Relaxed surfaces of RuP2 (Pnnm)

Miller indices refer to the conventional cell with roughly a = 5.1 Å, b = 5.9 Å, c = 2.9 Å. A slab's termination, or an adsorbate's site, needn't be the most stable one. Unless it was free, the lattice is the bulk crystal's, which may come from another functional.

A (101) slab (20 P and 10 Ru atoms), relaxed in r2SCAN:
30
Lattice="5.8789 0 0 0 5.9023 0 0 0 25.3228" pbc="T T F"
P 3.817 3.719 7.33
P 0.878 5.134 7.33
Ru 1.658 3.018 7.692
Ru 4.597 5.835 7.692
P 2.377 0.762 7.907
P 5.317 2.189 7.907
P 2.31 3.7 9.742
P 5.249 5.153 9.742
Ru 3.018 0.011 10.146
Ru 0.079 2.94 10.146
P 0.814 0.748 10.556
P 3.754 2.203 10.556
P 0.87 3.692 12.246
P 3.809 5.162 12.246
Ru 1.598 0 12.661
Ru 4.537 2.951 12.661
P 5.265 0.741 13.077
P 2.326 2.21 13.077
P 5.321 3.699 14.767
P 2.381 5.154 14.767
Ru 3.117 2.962 15.177
Ru 0.177 5.891 15.177
P 3.825 0.749 15.581
P 0.886 2.202 15.581
P 3.758 3.713 17.416
P 0.818 5.14 17.416
Ru 4.477 0.067 17.631
Ru 1.538 2.884 17.631
P 2.318 0.768 17.993
P 5.257 2.183 17.993

A (110) slab (16 P and 8 Ru atoms), relaxed in r2SCAN:
24
Lattice="2.8965 0 0 0 7.8109 0 0 0 29.6022" pbc="T T F"
P 0 5.645 7.795
P 1.448 1.624 8.274
Ru 0 3.377 9.027
Ru 1.448 7.184 9.003
P 1.448 4.993 9.917
P 0 7.788 10.762
P 0 2.212 11.051
P 1.448 5.003 12.128
Ru 1.448 2.791 12.858
Ru 0 6.697 12.875
P 1.448 0.583 13.684
P 0 3.355 14.65
P 0 5.588 14.952
P 1.448 0.549 15.918
Ru 0 2.246 16.727
Ru 1.448 6.152 16.744
P 1.448 3.94 17.474
P 0 6.731 18.551
P 0 1.155 18.84
P 1.448 3.95 19.685
Ru 1.448 1.759 20.599
Ru 0 5.566 20.575
P 1.448 7.319 21.328
P 0 3.298 21.807

A (001) slab (40 P and 20 Ru atoms), relaxed in r2SCAN:
60
Lattice="5.9023 0 0 0 10.2318 0 0 0 28.9024" pbc="T T F"
P 2.19 4.333 7.247
P 3.712 5.899 7.247
Ru 0 5.116 7.255
P 5.163 3.428 8.571
P 0.739 6.804 8.571
Ru 2.895 2.683 8.73
Ru 3.008 7.549 8.73
P 0.808 1.802 8.81
P 5.094 8.43 8.81
Ru 0 0 10.044
P 3.68 0.848 9.987
P 2.222 9.384 9.987
Ru 0 5.116 10.15
P 2.202 4.289 10.152
P 3.7 5.943 10.152
P 0.776 1.721 11.557
Ru 2.972 2.544 11.574
P 5.174 3.386 11.566
P 0.729 6.846 11.566
Ru 2.93 7.688 11.574
P 5.126 8.511 11.557
Ru 0 0 12.97
P 3.696 0.828 12.989
P 2.211 4.279 13.007
Ru 0 5.116 13.021
P 3.692 5.953 13.007
P 2.206 9.404 12.989
P 5.153 3.391 14.448
P 0.749 6.841 14.448
P 0.749 1.725 14.455
Ru 2.951 2.558 14.451
Ru 2.951 7.674 14.451
P 5.153 8.507 14.455
Ru 0 0 15.882
P 3.692 0.837 15.895
P 2.206 4.288 15.913
Ru 0 5.116 15.933
P 3.696 5.943 15.913
P 2.211 9.395 15.895
P 0.729 1.73 17.337
Ru 2.93 2.572 17.328
P 5.126 3.395 17.346
P 0.776 6.837 17.346
Ru 2.972 7.66 17.328
P 5.174 8.502 17.337
Ru 0 0 18.753
P 3.7 0.827 18.751
P 2.202 9.405 18.751
P 2.222 4.268 18.916
Ru 0 5.116 18.858
P 3.68 5.964 18.916
P 5.094 3.314 20.093
P 0.808 6.918 20.093
Ru 3.008 2.433 20.172
Ru 2.895 7.799 20.172
P 0.739 1.688 20.331
P 5.163 8.543 20.331
Ru 0 0 21.647
P 3.712 0.783 21.655
P 2.19 9.449 21.655

A (010) slab (12 P and 6 Ru atoms), relaxed in r2SCAN:
18
Lattice="2.8965 0 0 0 5.1159 0 0 0 30.6682" pbc="T T F"
P 0 0.816 7.188
Ru 1.448 2.498 8.09
P 0 4.29 8.693
P 1.448 1.736 10.162
Ru 0 0.013 10.918
P 1.448 3.416 11.653
P 0 0.84 13.118
Ru 1.448 2.563 13.856
P 0 4.29 14.608
P 1.448 1.733 16.06
Ru 0 0.005 16.812
P 1.448 3.398 17.55
P 0 0.858 19.015
Ru 1.448 2.571 19.751
P 0 4.294 20.506
P 1.448 1.732 21.976
Ru 0 5.056 22.578
P 1.448 3.374 23.48
